Relaxed structures from a DFT study of V on Si's site at the 30° Shockley partial in Si (Fd-3m)

They can include metastable forms and reference structures, such as a clean host or a free molecule. Learned potentials proposed many of the starting structures, and made any amorphous part.

The defect in the perfect supercell (Si575V, charge +1), relaxed in r2SCAN:
576
Lattice="20.0042 -18.8602 0 20.0042 18.8602 0 0 0 15.3993" pbc="T T T"
Si 20.003 -16.504 -0.001
Si 22.227 -15.716 -0.001
Si 22.223 -13.36 -0.001
Si 17.775 -12.581 -0.001
Si 24.446 -12.572 0
Si 11.114 -10.224 -0.001
Si 17.775 -10.222 -0.001
Si 13.335 -9.434 -0.001
Si 19.996 -9.432 0
Si 26.662 -9.423 0.007
Si 13.334 -7.075 -0.001
Si 19.992 -7.073 0
Si 26.62 -7.073 0.015
Si 8.895 -6.287 0
Si 15.555 -6.286 0
Si 22.213 -6.285 0.001
Si 8.894 -3.928 0
Si 15.555 -3.927 0
Si 22.217 -3.928 0
Si 28.887 -3.918 0.007
Si 35.576 -3.918 -0.001
Si 4.454 -3.14 0
Si 11.115 -3.14 0
Si 17.776 -3.139 -0.001
Si 24.439 -3.142 0.001
Si 4.451 -0.782 0
Si 11.114 -0.781 -0.001
Si 17.778 -0.78 -0.001
Si 24.445 -0.785 0
Si 37.789 -0.786 -0.001
Si 0.004 0.001 -0.001
Si 6.673 0.007 -0.001
Si 13.335 0.007 -0.001
Si 20.001 0.003 0
Si 26.669 -0.005 -0.001
Si 6.671 2.366 0
Si 13.336 2.367 -0.001
Si 20.004 2.36 0
Si 26.672 2.352 -0.001
Si 22.227 3.144 0
Si 15.556 3.156 -0.001
Si 8.892 5.517 0
Si 22.23 5.501 0
Si 28.899 5.486 -0.002
Si 17.786 6.291 -0.001
Si 24.453 6.285 0
Si 31.119 6.277 -0.001
Si 17.792 8.647 0.001
Si 24.455 8.642 0
Si 11.11 8.672 0.004
Si 20.015 9.433 0
Si 26.678 9.426 -0.001
Si 20.021 11.789 0.002
Si 26.679 11.785 0
Si 15.648 12.597 0.021
Si 22.242 12.576 0
Si 22.236 14.934 0
Si 17.797 15.722 0
Si 28.826 -6.263 0.06
Si 13.415 11.908 0.122
Si 18.892 -15.72 1.924
Si 18.889 -13.363 1.924
Si 25.558 -13.357 1.925
Si 14.445 -12.583 1.923
Si 21.112 -12.574 1.924
Si 14.445 -10.223 1.924
Si 21.109 -10.217 1.924
Si 27.776 -10.213 1.928
Si 10.005 -9.435 1.924
Si 16.666 -9.433 1.924
Si 23.331 -9.429 1.926
Si 29.998 -9.425 1.933
Si 10.005 -7.076 1.924
Si 16.663 -7.074 1.924
Si 23.315 -7.073 1.93
Si 29.993 -7.074 1.938
Si 12.225 -6.287 1.924
Si 18.884 -6.284 1.925
Si 25.53 -6.279 1.941
Si 5.563 -3.929 1.925
Si 12.224 -3.928 1.924
Si 18.885 -3.925 1.925
Si 25.55 -3.925 1.926
Si 32.226 -3.918 1.93
Si 7.784 -3.14 1.924
Si 14.445 -3.139 1.924
Si 21.108 -3.141 1.925
Si 27.773 -3.139 1.932
Si 34.456 -3.149 1.928
Si 1.115 -0.783 1.924
Si 7.783 -0.781 1.924
Si 14.446 -0.78 1.924
Si 21.111 -0.783 1.925
Si 27.782 -0.786 1.924
Si 34.453 -0.793 1.923
Si 3.338 0.002 1.924
Si 10.004 0.008 1.924
Si 16.667 0.008 1.924
Si 23.334 0.001 1.925
Si 30.018 -0.047 1.901
Si 36.675 -0.005 1.925
Si 30.014 2.322 1.911
Si 3.334 2.36 1.924
Si 10.003 2.368 1.923
Si 16.668 2.367 1.923
Si 23.338 2.358 1.924
Si 36.673 2.352 1.924
Si 5.557 3.147 1.925
Si 18.893 3.147 1.924
Si 25.562 3.14 1.924
Si 32.23 3.125 1.919
Si 12.225 3.157 1.922
Si 12.224 5.518 1.922
Si 18.896 5.504 1.924
Si 25.564 5.497 1.924
Si 32.229 5.486 1.922
Si 7.776 6.291 1.926
Si 14.44 6.321 1.91
Si 21.12 6.288 1.925
Si 27.788 6.277 1.923
Si 21.123 8.644 1.925
Si 27.788 8.636 1.924
Si 14.447 8.692 1.918
Si 16.683 9.437 1.925
Si 23.346 9.43 1.925
Si 23.349 11.787 1.925
Si 18.927 12.581 1.933
Si 25.571 12.572 1.925
Si 18.903 14.935 1.927
Si 21.125 15.72 1.925
Si 32.204 -6.262 1.997
Si 16.713 11.788 1.953
Si 20.004 -16.503 3.849
Si 22.227 -15.716 3.85
Si 15.557 -13.364 3.849
Si 22.224 -13.359 3.85
Si 17.779 -12.576 3.849
Si 24.446 -12.572 3.85
Si 11.115 -10.224 3.848
Si 17.777 -10.218 3.849
Si 13.336 -9.434 3.849
Si 19.998 -9.43 3.85
Si 13.334 -7.075 3.849
Si 8.897 -6.288 3.849
Si 15.554 -6.285 3.849
Si 8.894 -3.929 3.849
Si 15.555 -3.926 3.85
Si 4.453 -3.142 3.85
Si 11.115 -3.14 3.849
Si 4.449 -0.784 3.85
Si 11.114 -0.78 3.849
Si 24.446 -0.783 3.849
Si 31.117 -0.786 3.849
Si 37.789 -0.785 3.85
Si 0.004 0.001 3.85
Si 6.671 0.003 3.85
Si 13.335 0.008 3.848
Si 20 0.004 3.85
Si 26.67 0 3.85
Si 33.342 -0.006 3.848
Si 6.668 2.36 3.85
Si 13.334 2.368 3.848
Si 20.003 2.361 3.85
Si 26.673 2.355 3.849
Si 33.341 2.351 3.849
Si 8.89 3.148 3.85
Si 22.227 3.144 3.85
Si 28.902 3.122 3.839
Si 35.563 3.139 3.849
Si 15.554 3.161 3.843
Si 15.556 5.524 3.841
Si 22.23 5.501 3.85
Si 28.9 5.484 3.844
Si 17.784 6.29 3.849
Si 24.454 6.284 3.85
Si 31.12 6.276 3.847
Si 24.456 8.641 3.85
Si 20.012 9.431 3.849
Si 26.681 11.782 3.849
Si 24.442 -10.215 3.85
Si 26.664 -9.427 3.852
Si 19.991 -7.072 3.851
Si 26.658 -7.071 3.853
Si 22.21 -6.284 3.854
Si 28.88 -6.281 3.858
Si 22.218 -3.926 3.85
Si 28.89 -3.925 3.852
Si 35.57 -3.925 3.852
Si 17.775 -3.136 3.85
Si 24.44 -3.139 3.851
Si 31.111 -3.138 3.855
Si 17.776 -0.777 3.851
Si 8.888 5.505 3.85
Si 11.111 6.292 3.85
Si 11.111 8.648 3.853
Si 17.788 8.645 3.852
Si 13.332 9.438 3.856
Si 26.68 9.423 3.85
Si 13.348 11.788 3.879
Si 20.025 11.788 3.857
Si 15.569 12.58 3.855
Si 22.244 12.575 3.852
Si 22.235 14.932 3.85
Si 17.789 15.719 3.851
Si 18.893 -15.718 5.774
Si 18.89 -13.36 5.774
Si 25.558 -13.358 5.774
Si 14.447 -12.578 5.775
Si 21.112 -12.573 5.774
Si 14.446 -10.22 5.774
Si 21.109 -10.216 5.774
Si 27.778 -10.214 5.774
Si 10.006 -9.437 5.774
Si 16.667 -9.431 5.774
Si 23.331 -9.429 5.774
Si 29.999 -9.426 5.774
Si 10.005 -7.077 5.774
Si 16.662 -7.073 5.774
Si 23.326 -7.072 5.774
Si 30 -7.071 5.774
Si 12.225 -6.287 5.774
Si 18.881 -6.283 5.774
Si 25.547 -6.283 5.774
Si 32.219 -6.274 5.774
Si 5.563 -3.93 5.775
Si 12.224 -3.927 5.774
Si 18.885 -3.925 5.774
Si 25.553 -3.926 5.774
Si 32.231 -3.923 5.774
Si 7.784 -3.142 5.775
Si 14.445 -3.138 5.774
Si 21.108 -3.139 5.774
Si 27.775 -3.14 5.774
Si 34.455 -3.141 5.774
Si 1.115 -0.785 5.774
Si 7.781 -0.784 5.774
Si 14.445 -0.778 5.774
Si 21.112 -0.782 5.774
Si 27.781 -0.784 5.774
Si 34.454 -0.786 5.774
Si 3.338 0.001 5.774
Si 10.003 0.004 5.774
Si 16.664 0.015 5.774
Si 23.335 0.002 5.774
Si 30.003 -0.002 5.774
Si 36.677 -0.001 5.774
Si 3.334 2.359 5.774
Si 10.002 2.362 5.774
Si 16.664 2.378 5.774
Si 23.339 2.359 5.774
Si 30.007 2.353 5.774
Si 36.675 2.356 5.774
Si 5.556 3.145 5.775
Si 12.223 3.149 5.775
Si 18.892 3.147 5.775
Si 25.563 3.141 5.774
Si 32.23 3.136 5.774
Si 12.224 5.507 5.774
Si 18.895 5.503 5.774
Si 25.565 5.497 5.775
Si 32.23 5.494 5.775
Si 7.776 6.29 5.774
Si 14.447 6.292 5.774
Si 21.119 6.287 5.774
Si 27.792 6.269 5.775
Si 14.455 8.645 5.774
Si 21.121 8.643 5.774
Si 27.791 8.631 5.774
Si 16.676 9.433 5.774
Si 23.345 9.429 5.774
Si 16.684 11.789 5.774
Si 23.354 11.786 5.774
Si 18.906 12.577 5.774
Si 25.574 12.572 5.774
Si 18.902 14.933 5.774
Si 21.124 15.719 5.775
Si 20.004 -16.503 7.7
Si 22.227 -15.716 7.7
Si 15.557 -13.364 7.7
Si 22.224 -13.359 7.7
Si 17.779 -12.576 7.7
Si 24.446 -12.572 7.699
Si 11.115 -10.224 7.701
Si 17.777 -10.218 7.7
Si 24.442 -10.215 7.699
Si 13.336 -9.434 7.7
Si 19.998 -9.43 7.699
Si 26.664 -9.427 7.697
Si 13.334 -7.075 7.7
Si 19.991 -7.072 7.698
Si 26.658 -7.071 7.696
Si 8.897 -6.288 7.7
Si 15.554 -6.285 7.7
Si 22.21 -6.284 7.695
Si 28.88 -6.281 7.691
Si 8.894 -3.929 7.7
Si 15.554 -3.926 7.699
Si 22.218 -3.926 7.699
Si 28.89 -3.925 7.697
Si 35.57 -3.925 7.697
Si 4.453 -3.142 7.699
Si 11.115 -3.14 7.7
Si 17.775 -3.136 7.699
Si 24.44 -3.139 7.698
Si 31.111 -3.138 7.694
Si 4.449 -0.784 7.7
Si 11.114 -0.78 7.7
Si 17.776 -0.777 7.698
Si 24.446 -0.783 7.7
Si 31.117 -0.786 7.699
Si 37.789 -0.785 7.699
Si 0.004 0.001 7.699
Si 6.671 0.003 7.7
Si 13.335 0.008 7.701
Si 20 0.004 7.699
Si 26.67 0 7.7
Si 33.342 -0.005 7.7
Si 6.668 2.36 7.7
Si 13.334 2.368 7.701
Si 20.003 2.361 7.7
Si 26.673 2.355 7.7
Si 33.341 2.351 7.7
Si 8.89 3.148 7.7
Si 22.227 3.144 7.699
Si 28.902 3.122 7.71
Si 35.563 3.139 7.7
Si 15.554 3.161 7.706
Si 8.888 5.505 7.699
Si 15.556 5.524 7.708
Si 22.23 5.501 7.699
Si 28.901 5.484 7.705
Si 11.111 6.292 7.699
Si 17.784 6.29 7.7
Si 24.454 6.284 7.7
Si 31.12 6.276 7.702
Si 11.111 8.648 7.696
Si 17.788 8.645 7.697
Si 24.456 8.641 7.699
Si 13.332 9.438 7.693
Si 20.012 9.431 7.7
Si 26.68 9.423 7.699
Si 13.348 11.788 7.67
Si 20.026 11.788 7.692
Si 26.681 11.782 7.7
Si 15.569 12.58 7.694
Si 22.244 12.575 7.696
Si 22.235 14.932 7.699
Si 17.789 15.719 7.698
Si 18.892 -15.72 9.625
Si 18.889 -13.363 9.625
Si 25.558 -13.357 9.624
Si 14.445 -12.583 9.626
Si 21.112 -12.574 9.625
Si 14.445 -10.223 9.625
Si 21.109 -10.217 9.625
Si 27.776 -10.213 9.621
Si 10.005 -9.435 9.625
Si 16.666 -9.433 9.625
Si 23.331 -9.429 9.623
Si 29.998 -9.424 9.617
Si 10.005 -7.076 9.625
Si 16.663 -7.074 9.624
Si 23.315 -7.073 9.619
Si 29.994 -7.074 9.611
Si 12.225 -6.287 9.625
Si 18.884 -6.284 9.624
Si 25.531 -6.28 9.608
Si 32.204 -6.262 9.552
Si 5.563 -3.929 9.624
Si 12.224 -3.928 9.625
Si 18.885 -3.925 9.623
Si 25.55 -3.925 9.623
Si 32.225 -3.918 9.619
Si 7.785 -3.14 9.625
Si 14.445 -3.139 9.625
Si 21.108 -3.141 9.624
Si 27.773 -3.139 9.617
Si 34.456 -3.149 9.621
Si 1.115 -0.784 9.624
Si 7.783 -0.781 9.625
Si 14.446 -0.78 9.625
Si 21.111 -0.783 9.624
Si 27.782 -0.786 9.624
Si 34.453 -0.793 9.625
Si 3.338 0.002 9.625
Si 10.004 0.008 9.626
Si 16.667 0.008 9.625
Si 23.334 0.001 9.624
Si 30.018 -0.047 9.648
Si 36.675 -0.005 9.624
Si 30.014 2.322 9.638
Si 3.334 2.36 9.625
Si 10.003 2.368 9.626
Si 16.668 2.367 9.626
Si 23.338 2.358 9.624
Si 36.673 2.352 9.625
Si 5.557 3.147 9.624
Si 18.893 3.147 9.625
Si 25.561 3.14 9.626
Si 32.23 3.125 9.63
Si 12.225 3.157 9.627
Si 12.224 5.518 9.627
Si 18.896 5.504 9.624
Si 25.564 5.497 9.625
Si 32.229 5.486 9.627
Si 7.776 6.291 9.623
Si 14.44 6.321 9.639
Si 21.12 6.288 9.624
Si 27.788 6.277 9.626
Si 21.123 8.644 9.624
Si 27.788 8.636 9.625
Si 14.447 8.692 9.631
Si 16.683 9.437 9.624
Si 23.346 9.43 9.624
Si 16.713 11.788 9.596
Si 23.349 11.787 9.623
Si 18.927 12.581 9.616
Si 25.571 12.572 9.624
Si 18.903 14.935 9.622
Si 21.125 15.72 9.624
Si 13.415 11.908 11.427
Si 17.776 -12.581 11.55
Si 24.446 -12.572 11.549
Si 11.114 -10.224 11.55
Si 17.775 -10.222 11.55
Si 13.335 -9.434 11.55
Si 19.996 -9.432 11.549
Si 26.662 -9.424 11.542
Si 13.334 -7.075 11.55
Si 19.992 -7.073 11.549
Si 26.621 -7.073 11.534
Si 8.895 -6.287 11.549
Si 15.555 -6.286 11.549
Si 22.213 -6.285 11.548
Si 28.827 -6.263 11.489
Si 8.894 -3.928 11.549
Si 15.555 -3.927 11.549
Si 22.217 -3.928 11.549
Si 28.887 -3.919 11.542
Si 35.576 -3.918 11.55
Si 4.454 -3.14 11.549
Si 11.115 -3.14 11.549
Si 17.776 -3.139 11.549
Si 24.439 -3.142 11.548
Si 4.451 -0.782 11.549
Si 11.114 -0.781 11.549
Si 17.778 -0.78 11.549
Si 24.445 -0.785 11.549
Si 37.789 -0.786 11.55
Si 6.673 0.007 11.55
Si 13.335 0.007 11.55
Si 20.001 0.003 11.549
Si 6.671 2.366 11.549
Si 13.336 2.367 11.55
Si 20.004 2.36 11.549
Si 22.227 3.144 11.549
Si 8.892 5.517 11.549
Si 22.23 5.501 11.549
Si 17.786 6.291 11.55
Si 24.453 6.285 11.549
Si 17.792 8.647 11.548
Si 24.455 8.642 11.549
Si 11.111 8.672 11.545
Si 20.015 9.433 11.549
Si 26.678 9.426 11.549
Si 20.021 11.789 11.547
Si 26.679 11.785 11.549
Si 15.648 12.597 11.528
Si 22.242 12.576 11.549
Si 22.236 14.934 11.549
Si 17.797 15.722 11.549
Si 20.004 -16.504 11.55
Si 22.227 -15.716 11.55
Si 15.554 -13.373 11.551
Si 22.223 -13.36 11.55
Si 24.44 -10.217 11.55
Si 31.15 -3.265 11.611
Si 31.133 -0.874 11.578
Si 0.004 0.001 11.55
Si 26.669 -0.005 11.55
Si 33.336 -0.036 11.558
Si 33.337 2.329 11.554
Si 26.672 2.352 11.55
Si 28.899 3.125 11.553
Si 35.557 3.126 11.551
Si 8.893 3.156 11.551
Si 15.556 3.156 11.55
Si 15.559 5.517 11.551
Si 28.899 5.486 11.551
Si 11.115 6.306 11.553
Si 31.119 6.277 11.55
Si 13.321 9.498 11.578
Si 18.879 -15.736 13.474
Si 18.882 -13.374 13.474
Si 25.569 -13.337 13.474
Si 14.445 -12.582 13.474
Si 21.106 -12.581 13.474
Si 14.445 -10.223 13.474
Si 21.104 -10.221 13.474
Si 27.787 -10.167 13.474
Si 10.005 -9.435 13.474
Si 16.666 -9.433 13.474
Si 23.327 -9.432 13.474
Si 30.037 -9.361 13.474
Si 10.004 -7.076 13.474
Si 16.664 -7.074 13.474
Si 23.32 -7.074 13.474
Si 29.853 -6.952 13.474
V 32.224 -7.036 13.474
Si 12.225 -6.287 13.474
Si 18.884 -6.285 13.474
Si 25.54 -6.282 13.474
Si 32.229 -4.375 13.474
Si 5.563 -3.928 13.474
Si 12.225 -3.928 13.474
Si 18.886 -3.927 13.474
Si 25.549 -3.927 13.474
Si 34.384 -3.266 13.474
Si 7.784 -3.14 13.474
Si 14.445 -3.139 13.474
Si 21.108 -3.141 13.474
Si 27.773 -3.15 13.474
Si 34.42 -0.874 13.474
Si 1.119 -0.781 13.474
Si 7.783 -0.781 13.474
Si 14.446 -0.78 13.474
Si 21.111 -0.784 13.474
Si 27.782 -0.794 13.474
Si 3.342 0.007 13.474
Si 10.004 0.007 13.474
Si 16.667 0.008 13.474
Si 23.334 0 13.474
Si 30.014 -0.036 13.474
Si 36.649 -0.047 13.474
Si 30.012 2.329 13.474
Si 36.658 2.322 13.474
Si 3.341 2.367 13.474
Si 10.003 2.366 13.474
Si 16.668 2.368 13.474
Si 23.338 2.357 13.474
Si 18.893 3.147 13.474
Si 25.561 3.14 13.474
Si 32.228 3.127 13.474
Si 5.566 3.159 13.474
Si 12.225 3.154 13.474
Si 12.225 5.514 13.474
Si 18.897 5.504 13.474
Si 25.564 5.497 13.474
Si 32.229 5.487 13.474
Si 7.794 6.32 13.474
Si 14.445 6.306 13.474
Si 21.12 6.288 13.474
Si 27.788 6.277 13.474
Si 21.124 8.645 13.474
Si 27.788 8.636 13.474
Si 14.456 8.671 13.474
Si 16.685 9.436 13.474
Si 23.346 9.43 13.474
Si 16.697 11.787 13.474
Si 23.349 11.788 13.474
Si 18.918 12.579 13.474
Si 25.57 12.574 13.474
Si 18.904 14.936 13.474
Si 21.128 15.722 13.474
Si 31.15 -3.265 15.337
Si 15.554 -13.373 15.397
Si 24.44 -10.217 15.398
Si 31.133 -0.874 15.37
Si 33.336 -0.036 15.39
Si 33.337 2.329 15.394
Si 28.899 3.125 15.396
Si 35.557 3.126 15.397
Si 8.893 3.156 15.397
Si 15.559 5.517 15.397
Si 11.115 6.306 15.395
Si 13.321 9.498 15.37
